Relaxed surfaces of CoSn (P213)

Miller indices refer to the conventional cell with roughly a = 5.0 Å. A slab's termination, or an adsorbate's site, needn't be the most stable one. Unless it was free, the lattice is the bulk crystal's, which may come from another functional.

A (100) slab (12 Co and 12 Sn atoms, net moment 13.9 μB), relaxed in r2SCAN with the first 10 atoms held:
24
Lattice="5.0294 0 0 0 5.0294 0 0 0 29.2657" pbc="T T F"
Co 1.809 4.324 12.067
Sn 0.808 1.707 12.169
Sn 4.221 4.221 13.068
Co 3.22 1.809 13.17
Co 0.706 0.706 14.582
Sn 1.707 3.323 14.684
Sn 3.323 0.808 15.583
Co 4.324 3.22 15.685
Co 1.809 4.324 17.096
Sn 0.808 1.707 17.199
Sn 1.185 1.533 7.169
Sn 4.265 4.339 7.867
Co 3.557 1.888 8.266
Sn 1.689 3.309 9.583
Co 0.707 0.691 9.664
Sn 3.308 0.761 10.544
Co 4.322 3.202 10.683
Co 3.292 1.822 17.929
Sn 4.262 4.269 18.285
Co 1.785 0.537 19.388
Co 1.845 3.092 19.383
Sn 4.249 1.77 20.445
Co 3.273 4.262 20.908
Sn 0.757 4.258 21.598

A (100) slab (12 Co and 12 Sn atoms, net moment 12 μB), relaxed in r2SCAN:
24
Lattice="5.0294 0 0 0 5.0294 0 0 0 27.9569" pbc="T T F"
Sn 1.184 1.783 7.044
Co 1.763 4.332 7.379
Sn 4.266 4.501 7.795
Co 3.433 1.998 8.433
Co 0.638 0.811 9.638
Sn 1.584 3.345 9.761
Sn 3.261 0.762 10.647
Co 4.232 3.21 10.813
Co 1.737 4.328 12.197
Sn 0.755 1.709 12.259
Sn 4.158 4.221 13.18
Co 3.166 1.801 13.289
Co 0.651 0.714 14.668
Sn 1.643 3.324 14.777
Sn 3.269 0.806 15.698
Co 4.252 3.216 15.76
Co 1.717 4.334 17.144
Sn 0.747 1.752 17.31
Sn 4.099 4.199 18.196
Co 3.153 1.704 18.319
Co 0.918 0.517 19.524
Sn 1.751 3.043 20.161
Co 4.278 3.212 20.578
Sn 3.699 0.732 20.913

A (110) slab (12 Co and 12 Sn atoms, net moment 12.1 μB), relaxed in r2SCAN:
24
Lattice="5.0294 0 0 0 7.1126 0 0 0 24.4417" pbc="T T F"
Sn 2.302 0.757 7.072
Sn 0.51 5.608 7.668
Co 4.76 1.083 7.97
Co 3.002 5.527 8.634
Co 0.751 3.246 8.785
Sn 3.281 2.966 9.276
Co 1.743 0.777 9.695
Sn 4.163 7.11 10.254
Sn 1.59 5.324 10.718
Sn 0.72 2.427 11.334
Co 4.207 4.521 11.311
Co 3.151 1.783 12.055
Co 0.636 7.107 12.386
Co 1.692 4.37 13.13
Sn 3.235 6.464 13.108
Sn 4.105 3.567 13.724
Sn 1.649 1.781 14.188
Co 4.258 1.001 14.747
Sn 0.767 5.924 15.165
Co 3.266 5.644 15.656
Co 0.487 3.363 15.807
Co 2.245 0.696 16.471
Sn 3.025 3.282 16.774
Sn 4.816 1.021 17.37

A (210) slab (20 Co and 20 Sn atoms, net moment 23.9 μB), relaxed in r2SCAN:
40
Lattice="5.0294 0 0 0 11.246 0 0 0 23.9995" pbc="T T F"
Sn 0.761 9.013 6.974
Sn 4.557 2.412 7.123
Sn 2.025 0.4 7.164
Sn 2.925 5.525 7.343
Co 2.057 3.114 7.78
Co 0.301 6.594 7.752
Co 3.24 8.041 7.86
Co 4.507 11.053 7.922
Sn 0.606 4.512 9.322
Co 0.858 1.808 9.421
Co 1.867 10.278 9.496
Sn 1.685 7.496 9.797
Sn 4.274 9.35 9.808
Sn 3.379 1.194 9.903
Co 3.089 3.851 9.933
Co 4.194 6.507 10
Sn 0.82 0.06 11.593
Co 1.747 5.799 11.769
Sn 1.668 3.007 11.91
Co 0.719 8.661 11.891
Sn 4.182 4.865 12.089
Co 3.234 10.458 12.109
Co 4.262 2.073 12.23
Sn 3.335 7.812 12.407
Co 1.679 1.365 13.999
Co 0.575 4.022 14.067
Sn 0.864 6.678 14.097
Sn 4.2 0.376 14.202
Sn 1.759 9.769 14.191
Co 4.381 8.84 14.504
Co 3.372 6.064 14.578
Sn 3.121 3.36 14.678
Co 1.993 8.065 16.078
Co 0.725 11.077 16.139
Co 2.816 1.278 16.247
Co 4.572 4.759 16.22
Sn 0.411 2.348 16.657
Sn 4.54 7.472 16.836
Sn 2.042 5.46 16.876
Sn 3.276 10.105 17.026

A (201) slab (20 Co and 20 Sn atoms, net moment 20.1 μB), relaxed in r2SCAN:
40
Lattice="5.0294 0 0 0 11.246 0 0 0 25.9279" pbc="T T F"
Sn 0.814 0.165 7.324
Sn 1.802 7.558 7.583
Co 3.283 0.01 8.384
Co 1.758 2.426 8.708
Sn 4.254 2.412 8.784
Sn 1.229 4.902 8.819
Co 4.482 6.852 8.758
Co 0.677 9.449 9.058
Sn 3.271 9.025 9.708
Sn 1.533 0.418 10.274
Co 3.158 4.168 10.421
Co 1.771 7.01 10.452
Co 0.677 2.774 11.047
Co 4.196 11.006 11.08
Sn 4.205 6.368 11.274
Sn 0.76 9.048 11.692
Sn 3.336 2.148 11.995
Sn 1.63 4.914 12.277
Co 3.182 8.664 12.577
Co 1.761 0.173 12.821
Co 4.276 4.325 13.107
Co 0.667 7.08 13.351
Sn 4.145 10.831 13.651
Sn 0.822 2.35 13.933
Sn 3.275 6.697 14.236
Sn 1.691 9.376 14.654
Co 1.682 4.739 14.848
Co 3.192 1.724 14.881
Co 0.644 0.331 15.507
Co 4.286 8.734 15.476
Sn 4.048 4.08 15.654
Sn 0.757 6.72 16.22
Co 3.192 6.295 16.87
Sn 1.739 2.087 17.144
Sn 3.744 10.842 17.109
Co 4.273 2.073 17.22
Co 1.968 8.892 17.17
Co 0.768 4.488 17.544
Sn 4.317 8.186 18.345
Sn 3.329 4.334 18.604
